Relaxed surfaces of Y3Ga7Au4 (Immm)

Miller indices refer to the conventional cell with roughly a = 4.3 Å, b = 9.8 Å, c = 12.8 Å. A slab's termination, or an adsorbate's site, needn't be the most stable one. Unless it was free, the lattice is the bulk crystal's, which may come from another functional.

A (123) slab (20 Au, 35 Ga and 15 Y atoms), relaxed in r2SCAN:
70
Lattice="8.3123 0 0 -3.7468 12.5849 0 0 0 27.103" pbc="T T F"
Ga 5.596 0.722 7.889
Au 0.521 8.684 7.98
Ga 0.315 11.179 7.959
Au 8.046 0.155 8.11
Ga -0.538 2.699 8.071
Ga 2.67 4.321 8.114
Ga 5.204 3.448 8.413
Y -0.658 5.664 8.438
Ga 4.693 6.297 8.51
Y 2.723 1.314 8.647
Ga -2.055 8.373 8.616
Y 3.311 9.794 8.651
Au 2.202 6.689 8.94
Au -2.117 10.976 8.941
Au 1.051 3.299 10.175
Au 1.57 11.749 10.28
Ga 5.126 1.708 10.528
Ga 6.922 3.889 10.74
Ga 3.692 7.546 10.882
Y 0.326 8.818 10.879
Y 8.15 0.415 11.019
Ga 0.783 5.738 10.994
Ga -1.976 6.644 11.033
Ga -2.633 9.596 11.137
Ga -0.891 11.674 11.209
Y 3.942 4.524 11.286
Au 2.692 1.662 11.701
Au 3.158 9.964 11.676
Au 6.344 2.36 12.72
Au 2.228 6.546 12.907
Ga 6.263 4.91 13.267
Ga -0.272 7.096 13.341
Ga 4.777 10.899 13.448
Y 1.425 12.084 13.396
Y 0.955 3.643 13.552
Ga -0.918 9.936 13.552
Y 5.05 7.788 13.707
Ga 1.699 8.973 13.655
Ga 2.182 0.191 13.762
Ga 3.959 2.377 13.836
Au 7.994 0.741 14.196
Au 3.878 4.927 14.383
Au -0.782 5.625 15.402
Au 3.318 9.908 15.427
Y 6.28 2.763 15.817
Ga -0.945 8.198 15.894
Ga 0.797 10.276 15.966
Ga 3.885 0.643 16.07
Ga 1.127 1.549 16.109
Y 2.072 6.872 16.084
Y -2.163 11.054 16.224
Ga 2.783 12.326 16.222
Ga 3.3 3.398 16.363
Ga 5.096 5.579 16.575
Au 4.905 8.123 16.824
Au 0.859 3.988 16.928
Au 8.02 0.598 18.163
Au 0.28 8.896 18.162
Y -0.813 5.973 18.456
Y 3.164 10.078 18.452
Ga 0.218 11.499 18.487
Ga 5.529 0.99 18.593
Y 2.568 1.623 18.665
Ga 5.019 3.839 18.69
Ga -0.76 2.966 18.989
Ga 2.448 4.588 19.032
Au 2.176 7.132 18.993
Ga -2.152 8.693 19.144
Au -2.358 11.188 19.123
Ga 4.627 6.565 19.214

A (011) slab (16 Au, 28 Ga and 12 Y atoms), relaxed in r2SCAN:
56
Lattice="8.3123 0 0 -2.2082 8.2791 0 0 0 30.9223" pbc="T T F"
Ga 4.747 3.479 7.857
Ga 2.235 2.829 8.613
Ga 0.961 6.894 8.591
Ga 4.226 1.026 8.726
Ga 3.077 5.36 8.716
Y 7.038 2.021 9.256
Y 6.015 5.888 9.262
Au 1.674 0.483 9.455
Au 0.575 4.551 9.546
Ga 3.313 7.546 10.338
Ga 4.378 3.368 10.554
Au 5.701 8.166 11.18
Au 6.815 4.03 11.404
Au 4.092 1.038 11.633
Au 2.98 5.271 11.592
Y 1.332 2.55 11.735
Y 0.194 6.714 11.758
Ga 6.543 1.7 12.509
Ga 5.422 5.916 12.525
Ga 0.032 0.005 13.815
Au 2.537 0.676 13.932
Y 4.318 3.37 13.894
Ga -1.053 4.157 13.947
Au 1.464 4.818 13.882
Y 3.186 7.495 13.964
Ga 0.904 2.473 14.887
Ga -0.232 6.571 14.883
Ga 6.603 1.764 15.43
Ga 5.469 5.89 15.492
Ga 3.991 1.082 16.039
Ga 2.856 5.181 16.036
Y 0.574 0.158 16.958
Au 2.296 2.836 17.041
Ga 4.812 3.497 16.975
Y -0.559 4.284 17.028
Au 1.222 6.978 16.99
Ga 3.728 7.649 17.108
Ga 6.65 1.737 18.398
Ga 5.529 5.954 18.413
Y 3.565 0.939 19.165
Y 2.428 5.103 19.187
Au 0.779 2.382 19.331
Au -0.332 6.616 19.29
Au 5.257 3.624 19.518
Au 4.163 7.767 19.742
Ga -0.618 4.286 20.369
Ga 0.446 0.108 20.585
Au 3.184 3.103 21.376
Au 2.085 7.17 21.467
Y 6.057 1.766 21.661
Y 5.034 5.632 21.666
Ga 0.682 2.294 22.206
Ga -0.467 6.628 22.197
Ga 2.798 0.76 22.332
Ga 1.525 4.825 22.31
Ga -0.987 4.175 23.065

A (112) slab (16 Au, 28 Ga and 12 Y atoms), relaxed in r2SCAN with the first 21 atoms held:
56
Lattice="8.3123 0 0 3.4614 9.6862 0 0 0 28.4511" pbc="T T F"
Au 9.84 8.797 11.807
Ga 5.646 6.402 12.202
Au 3.159 6.814 12.722
Y 0.955 0.105 12.872
Ga 6.241 1.447 12.889
Ga 7.443 8.45 12.855
Au 2.212 3.083 13.022
Ga 8.038 3.495 13.542
Au 3.844 1.099 13.937
Y 5.047 4.05 14.125
Ga 10.068 5.259 14.326
Ga 7.394 6.172 14.541
Ga 4.72 7.086 14.756
Y 9.741 8.295 14.957
Au 7.482 1.559 15.145
Ga 6.75 8.85 15.54
Au 4.263 9.262 16.06
Ga 5.086 1.211 16.193
Y 2.059 2.553 16.21
Ga 7.345 3.895 16.227
Au 3.316 5.531 16.36
Ga 7.275 0.159 7.939
Ga 2.679 2.077 7.885
Ga 5.226 1.618 8.003
Y 7.687 3.416 8.492
Ga 4.704 4.121 8.776
Au 8.809 6.343 8.825
Au 2.217 4.236 9.248
Au 1.116 0.611 9.399
Ga 6.276 6.018 9.381
Ga 8.668 8.816 9.373
Y 3.365 7.344 9.635
Ga 7.029 1.187 10.419
Au 6.229 8.37 10.526
Y 3.907 1.554 10.91
Ga 9.133 2.743 10.937
Ga 6.296 3.759 11.243
Ga 3.664 4.617 11.372
Y 8.656 5.84 11.661
Ga 9.111 5.838 16.892
Au 4.961 3.508 17.279
Y 6.137 6.486 17.408
Ga 11.044 7.696 17.676
Ga 8.478 8.646 17.826
Ga 5.763 9.505 18.091
Y 7.455 1.016 18.286
Au 8.591 3.914 18.609
Ga 4.625 1.67 19.234
Au 2.14 2.067 19.253
Y 3.158 4.975 19.341
Ga 8.546 6.313 19.636
Ga 6.251 3.614 19.673
Au 4.252 8.14 19.722
Au 5.929 6.008 20.277
Ga 10.107 8.252 20.306
Y 7.157 8.83 20.478

A (100) slab (20 Au, 35 Ga and 15 Y atoms), relaxed in r2SCAN:
70
Lattice="9.9498 0 0 0 12.6104 0 0 0 23.8685" pbc="T T F"
Ga 2.721 1.538 7.412
Ga 7.229 1.538 7.412
Ga 2.721 11.073 7.412
Ga 7.229 11.073 7.412
Ga 2.074 6.305 7.571
Ga 7.876 6.305 7.571
Au 3.574 4.078 7.69
Au 6.376 4.078 7.69
Au 3.574 8.532 7.69
Au 6.376 8.532 7.69
Y 0 3.958 7.826
Y 0 8.652 7.826
Ga 4.975 0 7.851
Y 0 0 8.06
Y 4.975 6.305 9.68
Ga 2.962 0 9.794
Ga 6.988 0 9.794
Au 1.4 2.091 9.793
Au 8.55 2.091 9.793
Y 4.975 2.418 9.816
Ga 2.202 4.649 9.775
Ga 7.748 4.649 9.775
Ga 0 6.305 9.779
Ga 2.202 7.962 9.775
Ga 7.748 7.962 9.775
Y 4.975 10.193 9.816
Au 1.4 10.52 9.793
Au 8.55 10.52 9.793
Y 0 0 11.934
Ga 4.975 0 11.934
Ga 2.806 1.74 11.934
Ga 7.144 1.74 11.934
Y 0 3.931 11.934
Au 3.6 4.279 11.934
Au 6.349 4.279 11.934
Ga 2.02 6.305 11.934
Ga 7.93 6.305 11.934
Au 3.6 8.332 11.934
Au 6.349 8.332 11.934
Y 0 8.68 11.934
Ga 2.806 10.87 11.934
Ga 7.144 10.87 11.934
Ga 2.962 0 14.075
Ga 6.988 0 14.075
Au 1.4 2.091 14.075
Au 8.55 2.091 14.075
Y 4.975 2.418 14.052
Ga 2.202 4.649 14.093
Ga 7.748 4.649 14.093
Ga 0 6.305 14.09
Ga 2.202 7.962 14.093
Ga 7.748 7.962 14.093
Y 4.975 10.193 14.052
Au 1.4 10.52 14.075
Au 8.55 10.52 14.075
Y 4.975 6.305 14.188
Y 0 0 15.809
Ga 4.975 0 16.017
Y 0 3.958 16.042
Y 0 8.652 16.042
Au 3.574 4.078 16.178
Au 6.376 4.078 16.178
Au 3.574 8.532 16.178
Au 6.376 8.532 16.178
Ga 2.074 6.305 16.298
Ga 7.876 6.305 16.298
Ga 2.721 1.538 16.456
Ga 7.229 1.538 16.456
Ga 2.721 11.073 16.456
Ga 7.229 11.073 16.456
